Relaxed structures from a DFT study of these cases:
- an O vacancy with added 2 H near the interface of amorphous HfO2 on amorphous In2O3
- an O vacancy near the interface of amorphous HfO2 on amorphous In2O3

They can include metastable forms and reference structures, such as a clean host or a free molecule. Learned potentials proposed many of the starting structures, and made any amorphous part.

A periodic cell (H2Hf40In52O157), relaxed in r2SCAN:
251
Lattice="11 0 0 0 11 0 0 0 26.2338" pbc="T T T"
Hf 7.699 8.118 0.225
O 9.52 7.155 0.255
O 5.77 9.411 0.296
O 10.984 4.574 0.421
Hf 5.693 5.403 0.367
In 1.839 5.665 0.462
O 3.97 6.356 0.487
In 9.806 0.232 0.628
O 1.03 0.848 0.551
O 7.702 0.876 0.734
O 2.71 3.667 0.983
O 2.724 9.699 1.04
In 4.148 8.237 1.315
In 5.706 0.3 1.41
In 0.749 2.911 1.423
O 3.762 1.255 1.599
O 6.635 7.035 1.621
O 8.656 9.351 1.645
O 9.886 1.978 1.897
In 10.755 8.29 1.852
O 1.591 7.227 1.984
In 7.905 2.84 2.066
O 5.597 4.542 2.15
In 2.095 0.141 2.426
O 6.089 1.97 2.654
In 4.179 3.034 2.717
O 1.02 4.749 2.91
O 0.21 10.137 3.041
O 8.255 4.665 3.106
O 1.361 1.943 3.287
O 4.269 7.49 3.31
In 7.516 9.174 3.334
O 5.65 10.158 3.263
In 6.505 5.915 3.468
In 10.16 5.315 3.627
In 2.37 6.402 3.74
O 10.062 7.436 3.707
In 10.284 1.41 3.922
O 8.247 1.954 4.1
O 3.499 4.497 4.178
O 7.178 7.565 4.491
O 2.69 10.533 4.473
In 6.345 0.916 4.58
O 4.337 1.984 4.656
In 1.572 3.59 4.676
O 10.428 3.396 4.766
In 4.256 9.019 4.795
O 7.932 10.398 4.945
In 0.813 9.552 5.016
O 2.263 8.001 5.228
O 6.414 4.998 5.421
In 8.298 3.574 5.488
O 1.265 5.569 5.569
In 8.974 7.509 5.633
O 10.741 0.436 5.684
O 9.244 5.481 5.683
In 4.801 3.694 5.823
In 3.208 0.835 6.122
O 5.116 10.671 6.14
O 6.687 2.384 6.208
O 1.841 2.528 6.446
O 10.399 8.854 6.46
O 4.641 7.892 6.586
In 9.027 10.518 6.666
In 10.762 4.916 7.035
In 2.627 6.695 6.967
In 6.029 6.319 7.141
O 4.185 5.174 7.241
O 7.611 7.871 7.182
O 9.641 3.071 7.418
In 0.342 1.557 7.539
O 4.22 2.301 7.463
O 1.903 10.851 7.586
In 5.757 9.311 7.823
In 6.022 1.34 7.859
O 1.581 4.987 8.137
O 7.433 10.749 8.054
O 10.106 6.438 8.333
O 10.157 0.061 8.4
In 2.964 3.561 8.535
O 7.292 5.126 8.581
O 1.718 7.651 8.566
In 0.391 9.22 8.582
O 4.741 10.912 8.982
In 8.286 7.136 9.083
O 5.939 7.623 9.065
In 8.711 3.464 9.334
O 1.528 2.102 9.375
In 2.694 0.276 9.572
O 6.645 2.362 9.584
In 0.726 6.02 9.736
O 9.576 8.831 9.702
O 10.482 4.296 9.958
In 8.66 10.786 9.998
O 4.057 4.099 10.184
In 6.046 4.455 10.16
O 1.385 9.921 10.428
O 9.332 1.781 10.632
In 5.627 0.806 10.835
O 6.733 10.02 10.816
In 0.368 2.823 11.109
In 5.704 7.977 11.102
O 7.89 7.274 11.172
O 3.596 7.397 11.226
O 3.642 1 11.325
O 7.84 4.261 11.287
O 1.645 4.733 11.51
O 0.456 7.149 11.467
O 5.715 5.856 11.718
In 9.671 8.242 11.817
In 3.635 5.35 11.915
In 2.022 8.555 11.858
O 9.065 10.264 12.078
In 8.314 2.61 12.429
O 6.739 1.239 12.508
O 1.005 1.599 12.807
In 7.606 5.837 12.796
O 10.238 3.655 12.855
In 3.081 2.105 12.999
In 0.192 5.494 12.957
O 4.448 3.602 13.114
O 5.867 8.714 13.088
In 7.189 10.305 13.212
O 9.449 6.776 13.371
O 0.262 9.012 13.424
O 3.145 8.901 13.597
In 10.323 10.87 13.585
O 3.835 5.984 14.043
O 9.281 1.623 14.059
O 7.255 3.702 14.188
O 1.541 4.016 14.25
O 6.341 6.248 14.506
Hf 4.692 7.88 14.542
O 3.653 0.883 14.57
Hf 0.164 2.657 14.629
O 8.819 9.441 14.678
Hf 5.328 4.332 14.79
O 0.68 6.424 14.79
In 2.213 10.288 14.771
O 6.923 0.421 15.147
O 0.539 0.466 15.202
Hf 10.431 8.01 15.215
Hf 2.383 5.54 15.501
Hf 7.991 2.322 15.633
O 9.757 3.732 15.667
O 6.175 8.534 15.776
O 3.567 3.877 15.916
O 1.234 8.681 15.926
O 8.931 6.569 15.979
Hf 4.944 0.683 16.168
O 5.918 2.632 16.224
O 3.842 9.803 16.16
O 3.513 7.145 16.262
Hf 7.034 6.912 16.492
Hf 8.064 10.152 16.512
O 9.151 0.893 16.611
O 0.94 2.404 16.597
O 5.71 5.322 16.703
O 10.049 9.422 16.949
Hf 9.433 4.966 17.249
Hf 2.67 8.666 17.305
Hf 0.131 0.706 17.43
O 8.081 3.343 17.444
O 1.739 5.092 17.356
O 6.207 10.719 17.459
O 3.635 1.192 17.585
Hf 2.579 3.144 17.641
O 7.814 8.403 17.737
O 10.633 6.76 17.943
Hf 6.284 4.005 18.02
O 1.524 10.326 18.025
O 7.645 5.694 18.273
O 4.435 3.392 18.55
O 10.56 4.257 18.733
H 2.44 7.083 18.83
Hf 9.808 8.561 18.823
O 8.378 10.4 18.826
O 1.526 1.7 18.95
O 10.116 1.46 19.073
Hf 6.484 9.685 19.133
Hf 0.923 5.785 19.202
O 3.45 9.14 19.171
O 5.772 7.789 19.264
Hf 2.966 0.222 19.399
O 2.119 3.989 19.597
H 3.882 5.705 19.697
O 5.024 10.943 19.854
O 8.83 7.364 20.043
Hf 0.226 2.888 20.119
O 6.157 4.45 20.107
Hf 7.058 6.413 20.265
Hf 3.921 7.489 20.313
O 10.42 9.904 20.254
Hf 8.927 0.564 20.445
O 0.376 7.488 20.37
Hf 4.088 3.747 20.497
O 7.212 1.803 20.636
O 3.595 1.754 20.843
O 0.209 4.933 21.111
O 7.128 10.201 21.082
O 1.902 10.736 21.188
O 9.578 2.466 21.347
O 8.427 5.136 21.261
O 5.39 6.792 21.476
Hf 5.612 0.83 21.559
Hf 0.799 9.089 21.631
Hf 7.44 3.505 21.833
Hf 9.827 6.544 21.829
O 2.704 7.973 21.833
O 1.078 2.492 21.993
O 3.156 4.758 21.973
O 7.742 7.538 22.131
O 5.356 2.879 22.157
O 9.285 0.12 22.412
O 9.975 8.522 22.597
O 4.241 10.923 22.718
Hf 2.466 1.08 22.791
Hf 1.275 4.467 22.949
Hf 8.007 9.55 22.895
O 0.687 6.518 23.029
O 6.399 4.854 23.122
Hf 10.214 1.794 23.292
Hf 6.329 6.862 23.405
O 6.761 0.359 23.544
O 8.184 2.833 23.545
Hf 4.397 4.391 23.61
O 6.124 8.883 23.676
O 1.136 9.058 23.727
O 0.801 0.615 23.824
O 2.998 2.817 23.802
O 9.328 6.254 23.909
O 4.431 6.451 23.893
Hf 2.548 7.322 23.89
O 10.746 3.671 23.988
O 2.416 5.226 24.483
Hf 4.984 10.325 24.542
Hf 10.442 7.895 24.653
O 3.123 0.453 24.847
O 3.467 8.917 24.85
O 8.571 9.011 24.8
O 9.34 1.165 25.038
Hf 7.4 1.779 25.106
In 9.4 4.732 25.342
O 6.871 6.56 25.369
O 4.996 3.87 25.48
O 1.245 7.353 25.525
Hf 1.733 10.126 25.477
O 5.462 1.114 25.617
In 3.539 2.242 25.879
O 7.77 3.663 26.226
O 10.862 9.498 26.21

A periodic cell (H2Hf40In52O157, charge +4), relaxed in r2SCAN:
251
Lattice="11 0 0 0 11 0 0 0 26.2338" pbc="T T T"
Hf 7.499 8.111 0.018
O 1.513 1.081 0.108
O 0.04 9.549 0.096
Hf 5.377 5.472 0.163
O 9.433 7.12 0.189
O 5.784 9.5 0.274
O 3.642 6.433 0.374
In 9.446 10.946 0.43
O 7.513 0.832 0.66
O 10.689 4.546 0.721
O 2.552 3.693 0.921
In 1.638 5.647 0.881
O 2.855 9.893 1.044
In 0.641 2.733 1.169
In 5.572 0.342 1.398
O 6.232 7.203 1.411
In 4.059 8.22 1.374
O 8.572 9.256 1.529
O 3.742 1.364 1.633
O 9.884 1.656 1.716
In 10.784 8.426 1.936
In 7.939 2.766 1.983
O 5.407 4.667 1.973
O 1.687 7.505 2.092
In 2.179 0.192 2.528
O 6.079 2.042 2.621
In 4.176 3.118 2.688
O 1.074 5.014 2.921
O 8.109 4.665 3.032
O 1.289 2.012 3.13
O 0.244 10.24 3.102
In 7.433 9.277 3.236
In 6.253 6.035 3.322
O 5.557 10.214 3.251
In 10.066 5.319 3.385
O 4.286 7.478 3.396
O 10.046 7.424 3.612
In 10.282 1.383 3.842
In 2.344 6.533 3.85
O 8.268 1.977 3.997
O 3.486 4.537 4.149
O 7.173 7.592 4.289
O 2.692 10.619 4.526
In 6.323 0.984 4.563
O 4.336 2.029 4.636
O 10.412 3.465 4.608
In 1.558 3.632 4.562
In 4.26 9.089 4.835
O 7.902 10.447 4.878
In 0.817 9.662 5.101
In 8.152 3.742 5.199
O 6.331 5.101 5.306
O 2.262 8.121 5.3
In 8.923 7.557 5.473
O 9.238 5.528 5.573
O 1.36 5.612 5.587
O 10.707 0.522 5.691
In 4.767 3.758 5.787
O 5.103 10.726 6.141
In 3.233 0.927 6.159
O 6.723 2.467 6.164
O 1.836 2.6 6.374
O 10.329 8.884 6.415
O 4.628 7.953 6.624
In 8.988 10.564 6.628
In 10.801 4.939 6.838
In 2.663 6.766 6.98
In 6.025 6.37 7.111
O 7.606 7.892 7.067
O 4.177 5.238 7.221
In 0.345 1.65 7.539
O 4.243 2.388 7.458
O 9.874 3.212 7.63
O 1.89 10.943 7.625
In 5.694 9.439 7.834
In 6.082 1.497 7.908
O 7.421 10.824 8.047
O 1.532 5.06 8.159
O 10.123 0.143 8.385
In 2.972 3.668 8.503
O 9.86 6.04 8.468
O 1.597 7.756 8.461
O 7.242 5.207 8.593
In 0.445 9.444 8.567
O 4.728 0.019 9.018
In 8.224 7.29 9.007
O 5.993 7.765 9.048
O 1.553 2.193 9.377
In 9.055 4.043 9.403
In 2.724 0.393 9.64
In 0.643 6.239 9.588
O 9.656 8.831 9.624
O 6.559 2.35 9.726
In 8.653 10.913 9.968
O 4.067 4.273 10.114
In 6.096 4.407 10.159
O 1.424 9.99 10.47
O 9.457 1.93 10.636
O 10.711 4.618 10.6
In 5.572 0.878 10.938
O 6.73 10.097 10.855
O 7.963 7.367 11.133
In 5.749 8.043 11.086
In 0.454 2.74 11.154
O 7.943 4.33 11.295
O 3.653 7.448 11.322
O 3.59 1.107 11.453
O 0.64 7.098 11.471
O 5.788 5.909 11.669
In 9.785 8.261 11.714
In 3.726 5.382 11.893
In 2.083 8.626 11.908
O 9.109 10.284 11.996
O 1.966 4.202 12.063
In 8.373 2.625 12.417
O 6.8 1.266 12.558
In 7.662 5.946 12.703
In 0.209 5.395 12.779
O 0.984 1.494 12.869
In 3.019 2.397 13.05
O 4.65 3.642 13.079
O 10.283 3.568 13.063
O 5.953 8.686 13.11
In 7.261 10.317 13.155
O 9.528 6.79 13.338
O 0.233 9.026 13.268
In 10.505 10.98 13.318
O 3.232 9.028 13.661
O 9.204 1.483 14.076
O 3.915 5.986 14.081
O 7.302 3.644 14.267
O 6.507 6.248 14.482
Hf 4.738 7.871 14.487
O 1.583 3.804 14.638
O 0.784 6.412 14.627
O 3.635 1.124 14.725
Hf 0.104 2.573 14.723
Hf 5.418 4.356 14.75
O 8.738 9.276 14.681
In 2.318 10.488 14.765
Hf 10.429 7.969 15.013
O 6.811 0.337 15.194
O 0.481 0.456 15.211
Hf 2.409 5.551 15.475
Hf 7.894 2.213 15.614
O 1.175 8.855 15.686
O 9.7 3.549 15.775
O 3.698 3.941 15.903
O 6.078 8.47 15.865
O 9.168 6.516 16.188
Hf 4.929 0.656 16.287
O 5.88 2.599 16.312
O 3.399 7.221 16.264
Hf 7.121 6.881 16.435
O 3.675 9.972 16.428
Hf 8.044 10.057 16.458
O 9.041 0.827 16.653
O 5.745 5.393 16.676
O 0.911 2.209 16.911
O 10.069 9.403 16.948
Hf 2.342 8.601 17.198
Hf 10.941 0.467 17.306
Hf 9.329 4.758 17.281
Hf 2.635 3.144 17.436
O 1.841 5.085 17.417
O 8.014 3.227 17.533
O 6.259 10.733 17.569
O 7.798 8.368 17.739
O 3.615 1.25 17.874
Hf 6.218 4.018 17.998
O 0.743 7.487 18.134
O 1.474 10.42 18.18
O 7.606 5.646 18.274
O 4.332 3.636 18.536
O 10.589 4.538 18.755
O 8.599 10.34 18.815
H 3.735 6.117 18.877
Hf 10.026 8.591 18.904
Hf 6.694 9.58 19.109
O 10.511 1.355 19.177
Hf 1.211 5.849 19.317
Hf 3.033 0.005 19.432
O 3.042 8.784 19.401
O 2.014 3.338 19.521
O 5.826 7.809 19.501
O 3.201 6.145 19.683
H 2.183 8.403 19.661
O 9.032 7.188 19.909
O 4.909 10.359 19.948
O 6.122 4.386 20.123
Hf 0.059 3.049 20.155
Hf 7.105 6.364 20.255
O 10.481 9.829 20.406
Hf 9.032 0.485 20.46
Hf 4.036 3.434 20.504
O 7.124 1.551 20.559
O 0.531 7.451 20.6
O 3.595 1.435 20.864
O 7.294 10.1 21.047
O 0.289 4.95 21.123
Hf 4.377 8.191 21.119
O 1.982 10.566 21.247
O 9.399 2.493 21.258
O 8.376 5.105 21.36
Hf 5.703 0.501 21.611
Hf 7.364 3.356 21.71
O 5.505 6.683 21.709
O 3.133 4.468 21.886
Hf 9.839 6.519 21.856
Hf 0.87 8.978 21.892
O 0.882 2.489 21.987
O 7.791 7.59 22.009
O 5.325 2.61 22.09
O 2.735 7.832 22.209
O 9.265 0.113 22.425
O 4.863 9.667 22.416
Hf 2.244 1.085 22.722
O 10.01 8.493 22.698
Hf 1.206 4.44 23.026
Hf 8.104 9.475 22.971
O 6.396 4.579 23.118
O 0.499 6.4 23.221
Hf 10.048 1.833 23.349
O 8.038 2.599 23.419
O 6.652 0.154 23.476
Hf 6.732 6.519 23.464
Hf 4.38 4.277 23.573
O 0.671 0.542 23.769
O 2.886 2.707 23.817
O 9.012 6.312 23.852
O 1.188 8.914 23.959
O 10.629 3.712 24.061
O 3.269 0.099 24.168
O 4.75 6.239 24.226
O 6.567 8.496 24.244
O 2.544 5.137 24.336
Hf 2.645 7.183 24.26
Hf 5.081 10.055 24.567
Hf 10.463 7.847 24.762
O 8.831 9.263 24.922
O 9.204 1.199 25.043
Hf 7.21 1.856 25.126
O 3.552 8.774 25.109
O 4.971 3.696 25.434
O 5.275 0.995 25.503
In 9.228 4.939 25.525
O 7.088 6.178 25.508
Hf 1.832 10.233 25.48
O 1.133 7.059 25.653
In 3.398 2.171 25.858
O 7.786 3.517 26.185

A periodic cell (H2Hf40In52O157, charge +4), relaxed in r2SCAN:
251
Lattice="11 0 0 0 11 0 0 0 26.2338" pbc="T T T"
Hf 7.541 8.16 0.014
O 0.037 9.578 0.085
O 1.503 1.094 0.159
Hf 5.42 5.549 0.224
O 9.476 7.151 0.186
O 5.813 9.532 0.288
O 3.686 6.504 0.399
In 9.517 0.009 0.526
O 10.794 4.582 0.598
O 7.568 0.845 0.701
O 2.608 3.717 0.929
In 1.671 5.688 0.859
O 2.863 9.894 1.041
In 0.674 2.796 1.197
In 5.616 0.385 1.42
O 6.287 7.245 1.449
In 4.13 8.281 1.419
O 8.596 9.277 1.542
O 3.769 1.376 1.637
O 9.889 1.754 1.757
In 10.765 8.418 1.927
In 7.95 2.859 2.032
O 5.45 4.701 2.01
O 1.654 7.506 2.096
In 2.172 0.217 2.502
O 6.108 2.079 2.636
In 4.193 3.147 2.682
O 8.197 4.806 2.846
O 1.067 5.01 2.905
O 1.304 2.039 3.14
O 0.228 10.272 3.062
In 7.426 9.273 3.239
O 5.567 10.236 3.246
In 6.413 5.989 3.349
O 4.27 7.535 3.409
In 10.084 5.358 3.469
O 10.057 7.481 3.666
In 2.356 6.561 3.838
In 10.285 1.447 3.859
O 8.277 2.103 4.07
O 3.51 4.56 4.15
O 7.162 7.616 4.337
O 2.672 10.649 4.508
In 6.337 1.018 4.576
O 4.356 2.049 4.641
In 1.594 3.659 4.56
O 10.453 3.503 4.669
In 4.241 9.119 4.848
O 7.913 10.498 4.849
In 0.79 9.677 5.065
O 6.418 5.051 5.348
O 2.245 8.154 5.299
In 8.279 3.659 5.523
In 8.919 7.587 5.513
O 1.379 5.645 5.569
O 9.243 5.556 5.577
O 10.679 0.538 5.678
In 4.792 3.767 5.797
In 3.217 0.944 6.146
O 6.723 2.414 6.244
O 5.086 10.726 6.153
O 1.818 2.614 6.362
O 10.319 8.926 6.429
O 4.614 7.952 6.631
In 8.952 10.589 6.632
In 10.832 4.987 6.83
In 2.674 6.796 6.974
In 6.022 6.373 7.117
O 7.585 7.91 7.088
O 4.178 5.245 7.215
In 0.315 1.673 7.5
O 4.213 2.397 7.463
O 9.738 3.25 7.487
O 1.861 10.963 7.599
In 5.664 9.419 7.865
In 6.022 1.465 7.954
O 1.528 5.064 8.141
O 7.393 10.804 8.08
O 10.094 0.185 8.365
O 9.842 6.071 8.437
O 1.566 7.768 8.433
In 2.973 3.687 8.531
In 0.406 9.459 8.531
O 7.23 5.194 8.588
O 4.69 0.001 9.028
In 8.194 7.303 9.033
O 5.976 7.745 9.079
O 1.498 2.221 9.335
In 9.017 4.048 9.368
In 2.679 0.419 9.607
In 0.629 6.247 9.563
O 9.615 8.865 9.612
O 6.514 2.345 9.752
In 8.624 10.923 9.964
O 4.059 4.305 10.137
In 6.08 4.418 10.177
O 1.383 10.011 10.424
O 10.68 4.609 10.528
O 9.417 1.951 10.585
O 6.642 10.057 10.906
In 5.522 0.869 10.962
In 0.42 2.748 11.134
In 5.695 8.031 11.144
O 3.602 7.431 11.226
O 7.939 7.377 11.156
O 7.934 4.346 11.276
O 3.538 1.189 11.392
O 0.587 7.125 11.423
O 5.78 5.911 11.706
In 9.755 8.281 11.71
In 2.052 8.627 11.83
In 3.722 5.423 11.942
O 1.939 4.265 11.973
O 9.061 10.296 11.983
In 8.347 2.629 12.386
O 6.793 1.248 12.538
In 0.2 5.412 12.722
In 7.664 5.936 12.723
O 0.946 1.489 12.832
In 2.973 2.437 13.026
O 10.285 3.587 13.025
In 7.203 10.274 13.142
O 4.579 3.709 13.158
O 5.858 8.655 13.215
O 0.22 9.046 13.247
O 9.535 6.796 13.328
In 10.458 10.981 13.317
O 3.146 9.041 13.567
O 9.22 1.516 14.039
O 7.286 3.603 14.191
O 3.977 6.097 14.164
O 1.673 3.76 14.509
O 0.81 6.423 14.536
O 3.633 1.071 14.585
O 6.685 6.125 14.579
Hf 0.133 2.593 14.689
Hf 4.576 8.061 14.688
O 8.76 9.265 14.672
In 2.256 10.48 14.704
Hf 5.446 4.377 14.796
Hf 10.445 7.949 14.982
O 6.849 0.323 15.135
O 0.469 0.482 15.194
Hf 2.375 5.524 15.45
Hf 7.9 2.211 15.555
O 9.71 3.569 15.73
O 1.162 8.845 15.703
O 6.162 8.454 15.92
O 3.667 3.986 16.079
O 3.781 9.759 16.123
Hf 4.898 0.666 16.15
O 5.88 2.611 16.208
O 9.239 6.518 16.243
O 3.304 7.149 16.374
Hf 8.039 10.061 16.43
Hf 7.155 6.842 16.457
O 9.053 0.844 16.612
O 5.73 5.385 16.742
O 0.93 2.268 16.864
O 10.071 9.494 16.944
O 1.462 5.042 17.228
Hf 10.949 0.517 17.287
Hf 9.397 4.729 17.272
Hf 2.312 8.602 17.256
O 8.01 3.24 17.474
O 6.214 10.755 17.49
O 3.557 1.125 17.587
Hf 2.589 3.241 17.6
O 7.861 8.376 17.788
Hf 6.228 3.971 17.996
O 0.657 7.537 18.119
O 1.529 10.427 18.179
O 7.651 5.613 18.292
O 4.525 3.083 18.62
O 10.579 4.42 18.845
Hf 9.912 8.611 18.813
O 8.511 10.398 18.805
O 10.373 1.36 19.127
Hf 6.615 9.662 19.066
Hf 1.059 5.813 19.231
Hf 2.926 0.355 19.38
O 2.679 4.668 19.423
O 3.031 8.306 19.405
O 1.968 2.193 19.462
O 5.848 7.871 19.505
H 2.157 8.121 19.795
O 9.115 7.117 19.903
O 4.798 10.4 19.93
O 6.041 4.468 20.119
Hf 0.14 2.924 20.209
Hf 7.127 6.413 20.225
O 10.456 9.79 20.348
Hf 8.996 0.494 20.444
Hf 4.134 3.464 20.485
O 7.141 1.627 20.588
O 0.634 7.363 20.661
O 7.224 10.133 21.043
O 3.765 1.454 21.055
Hf 4.416 8.385 21.108
O 0.329 4.861 21.157
O 2.01 10.573 21.235
O 9.488 2.451 21.296
O 8.369 5.114 21.343
Hf 5.7 0.568 21.634
H 3.274 5.733 21.687
O 5.494 6.798 21.702
Hf 7.405 3.392 21.777
Hf 0.872 8.981 21.825
O 3.298 4.782 21.907
Hf 9.872 6.49 21.854
O 0.973 2.482 22.049
O 7.823 7.615 21.979
O 5.389 2.739 22.179
O 2.83 7.762 22.184
O 9.297 0.094 22.412
O 4.779 9.84 22.468
Hf 2.316 1.054 22.737
O 10.046 8.481 22.668
Hf 8.13 9.491 22.955
Hf 1.193 4.416 23.116
O 6.474 4.64 23.189
O 0.498 6.362 23.265
Hf 10.101 1.789 23.368
O 8.101 2.607 23.439
O 6.687 0.2 23.492
Hf 6.735 6.592 23.453
O 2.937 2.787 23.73
Hf 4.48 4.278 23.682
O 0.722 0.534 23.796
O 9.02 6.325 23.842
O 1.237 8.93 23.898
O 10.638 3.681 24.082
O 4.775 6.268 24.24
O 6.559 8.559 24.218
O 3.294 0.238 24.317
Hf 2.702 7.21 24.265
O 2.571 5.154 24.381
Hf 5.114 10.127 24.598
Hf 10.5 7.858 24.734
O 8.85 9.235 24.881
O 9.252 1.158 25.059
O 3.581 8.836 25.066
Hf 7.287 1.849 25.156
O 5.345 1.057 25.536
O 4.992 3.749 25.524
In 9.223 4.985 25.544
O 7.106 6.25 25.513
Hf 1.833 10.227 25.487
O 1.194 7.152 25.653
In 3.405 2.163 25.861
O 7.824 3.531 26.186

A periodic cell (H2Hf40In52O157, charge +4), relaxed in r2SCAN:
251
Lattice="11 0 0 0 11 0 0 0 26.2338" pbc="T T T"
Hf 7.447 8.24 0.047
O 0.058 9.578 0.121
Hf 5.363 5.544 0.187
O 5.949 9.651 0.152
O 3.603 6.477 0.332
O 9.512 7.204 0.375
O 10.815 4.526 0.504
In 9.405 10.929 0.475
O 7.511 0.927 0.687
In 1.635 5.635 0.925
O 2.567 3.672 0.952
In 0.645 2.693 1.083
O 2.919 9.848 1.107
In 5.585 0.367 1.388
O 6.098 7.348 1.465
O 3.73 1.338 1.604
In 3.951 8.117 1.612
O 8.531 9.295 1.602
O 9.881 1.67 1.675
In 7.911 2.811 1.997
O 5.349 4.733 1.998
In 10.786 8.401 1.995
O 1.755 7.517 2.194
In 2.206 0.181 2.573
O 6.035 2.091 2.607
O 8.202 4.872 2.56
In 4.123 3.132 2.667
O 1.009 5.035 2.92
O 1.284 1.999 3.075
O 0.255 10.235 3.092
O 5.515 10.208 3.225
In 6.372 5.964 3.334
In 7.363 9.23 3.298
In 10.012 5.323 3.483
O 4.271 7.413 3.581
O 10.147 7.444 3.743
In 10.258 1.358 3.778
O 8.235 2.047 3.99
In 2.285 6.498 3.97
O 3.426 4.494 4.17
O 7.265 7.516 4.321
In 6.287 0.996 4.526
O 10.376 3.413 4.514
O 2.672 10.577 4.541
O 4.312 1.996 4.626
In 1.493 3.613 4.564
In 4.211 9.06 4.941
O 7.853 10.487 4.868
In 0.785 9.647 5.121
O 6.4 4.987 5.295
O 2.216 8.105 5.41
In 8.33 3.526 5.547
O 10.646 0.508 5.636
O 9.231 5.452 5.579
O 1.302 5.562 5.638
In 8.977 7.502 5.591
In 4.756 3.733 5.771
In 3.197 0.904 6.157
O 6.7 2.363 6.191
O 5.071 10.689 6.187
O 1.78 2.545 6.333
O 10.313 8.915 6.459
In 8.937 10.561 6.622
O 4.62 7.9 6.686
In 10.77 4.997 7.004
In 6.05 6.313 7.071
In 2.657 6.747 7.086
O 7.57 7.858 7.094
O 4.21 5.196 7.243
O 4.197 2.364 7.444
O 9.658 3.148 7.369
In 0.317 1.595 7.484
O 1.845 10.893 7.583
In 5.987 1.371 7.858
In 5.696 9.333 7.906
O 7.377 10.751 8.068
O 1.588 5.045 8.17
O 10.07 6.501 8.263
O 10.088 0.136 8.35
O 7.298 5.142 8.548
In 2.989 3.636 8.559
O 1.685 7.745 8.619
In 0.347 9.309 8.57
In 8.246 7.195 9.041
O 4.685 10.976 9.014
O 5.995 7.655 9.114
O 1.513 2.177 9.321
In 8.707 3.506 9.309
In 2.641 0.349 9.598
O 6.654 2.382 9.574
In 0.678 6.112 9.691
O 9.532 8.886 9.657
O 10.434 4.404 9.983
In 8.606 10.833 9.955
In 6.053 4.504 10.138
O 4.074 4.133 10.218
O 1.306 10.023 10.468
O 9.358 1.818 10.615
In 5.573 0.854 10.85
O 6.652 10.026 10.881
In 0.385 2.912 11.037
O 7.915 7.317 11.161
O 3.587 7.439 11.238
In 5.689 8.01 11.168
O 7.846 4.279 11.275
O 3.594 1.099 11.357
O 0.447 7.204 11.423
O 1.676 4.756 11.509
O 5.735 5.894 11.726
In 9.672 8.299 11.763
In 2.017 8.612 11.835
In 3.663 5.417 11.934
O 9.03 10.305 12.03
In 8.297 2.607 12.394
O 6.715 1.25 12.499
O 0.992 1.634 12.703
In 7.67 5.875 12.706
In 0.187 5.536 12.842
O 10.267 3.68 12.873
In 3.082 2.218 13.037
In 10.551 0.085 13.151
O 4.432 3.728 13.174
O 5.845 8.678 13.231
In 7.179 10.295 13.155
O 0.234 9.128 13.288
O 9.497 6.822 13.373
O 3.134 9.016 13.581
O 9.28 1.581 13.98
O 7.218 3.58 14.159
O 1.65 3.921 14.238
O 4.023 6.125 14.176
O 0.842 6.561 14.54
Hf 0.162 2.676 14.573
O 6.728 6.096 14.565
O 3.606 1.012 14.66
Hf 4.577 8.092 14.726
O 8.707 9.249 14.671
Hf 5.402 4.407 14.802
In 2.239 10.387 14.797
Hf 10.466 8.072 15.016
O 6.885 0.387 15.118
O 0.502 0.549 15.077
Hf 2.362 5.585 15.426
Hf 7.921 2.273 15.557
O 9.743 3.627 15.631
O 1.198 8.831 15.813
O 6.198 8.456 15.942
O 3.618 4.002 16.029
Hf 4.929 0.672 16.208
O 9.339 6.598 16.237
O 3.824 9.738 16.156
O 5.881 2.64 16.263
Hf 7.221 6.851 16.394
O 3.314 7.135 16.417
Hf 8.057 10.12 16.388
O 9.095 0.883 16.538
O 0.983 2.319 16.737
O 5.746 5.42 16.722
O 10.093 9.521 16.863
O 1.358 5.008 17.084
Hf 0.011 0.592 17.199
Hf 9.494 4.782 17.215
O 8.047 3.326 17.407
Hf 2.394 8.578 17.412
O 6.273 10.721 17.453
Hf 2.508 3.382 17.579
O 3.815 1.108 17.76
O 7.942 8.379 17.823
Hf 6.243 4.04 18.017
O 1.55 10.5 18.036
O 7.746 5.707 18.17
O 0.673 7.631 18.302
Hf 9.883 8.67 18.7
O 8.553 10.504 18.712
O 4.367 3.542 18.772
O 10.45 4.504 18.925
O 10.441 1.458 19.023
Hf 6.707 9.673 19.046
O 2.084 2.089 19.345
O 3.24 8.796 19.33
Hf 3.033 0.079 19.363
O 5.987 7.868 19.537
O 2.042 4.538 19.553
Hf 0.676 6.079 19.612
O 9.484 6.966 19.885
O 5.021 10.447 19.934
O 6.5 4.531 20.019
Hf 0.306 3.01 20.088
Hf 7.341 6.405 20.169
O 10.404 9.85 20.239
Hf 9.057 0.587 20.369
Hf 3.525 3.281 20.538
O 7.255 1.698 20.638
Hf 4.497 8.345 20.981
O 7.346 10.185 21.006
O 3.82 1.268 21.052
O 0.713 7.557 21.135
O 2.014 10.565 21.2
O 9.839 2.343 21.326
O 0.139 4.952 21.357
Hf 5.793 0.556 21.557
O 8.321 5.263 21.644
O 1.618 2.778 21.716
O 5.634 6.727 21.664
Hf 7.246 3.529 21.751
H 3.327 5.839 21.823
H 2.045 7.468 21.765
O 3.293 4.843 21.911
O 7.925 7.702 21.945
O 5.251 2.919 21.992
Hf 0.396 9.669 22.027
Hf 9.923 6.567 22.118
O 3.005 7.401 22.165
O 9.455 10.931 22.312
O 4.847 9.749 22.384
Hf 2.444 1.06 22.669
O 9.977 8.512 22.936
Hf 8.084 9.481 22.989
Hf 1.26 4.416 23.133
O 0.665 0.449 23.288
O 8.065 2.514 23.308
O 6.695 0.172 23.441
Hf 9.996 1.753 23.366
O 6.509 4.55 23.38
Hf 6.803 6.543 23.402
O 0.473 6.306 23.537
Hf 4.489 4.27 23.636
O 3.04 2.723 23.776
O 1.285 8.912 23.923
O 9.001 6.385 24.034
O 10.972 3.319 24.053
O 3.26 0.117 24.244
O 4.821 6.255 24.24
O 6.572 8.497 24.169
O 2.617 5.112 24.43
Hf 2.726 7.155 24.402
Hf 5.119 10.101 24.53
Hf 10.527 7.886 24.892
O 9.149 1.081 25.01
O 8.796 9.293 25.017
Hf 7.23 1.891 25.112
O 3.65 8.796 25.11
O 5.308 1.065 25.443
O 4.974 3.747 25.526
O 7.085 6.285 25.608
Hf 1.929 10.117 25.564
In 3.411 2.172 25.844
O 1.244 7.231 25.808
In 9.033 5.187 25.927
O 1.522 1.053 26.185
O 7.787 3.529 26.159
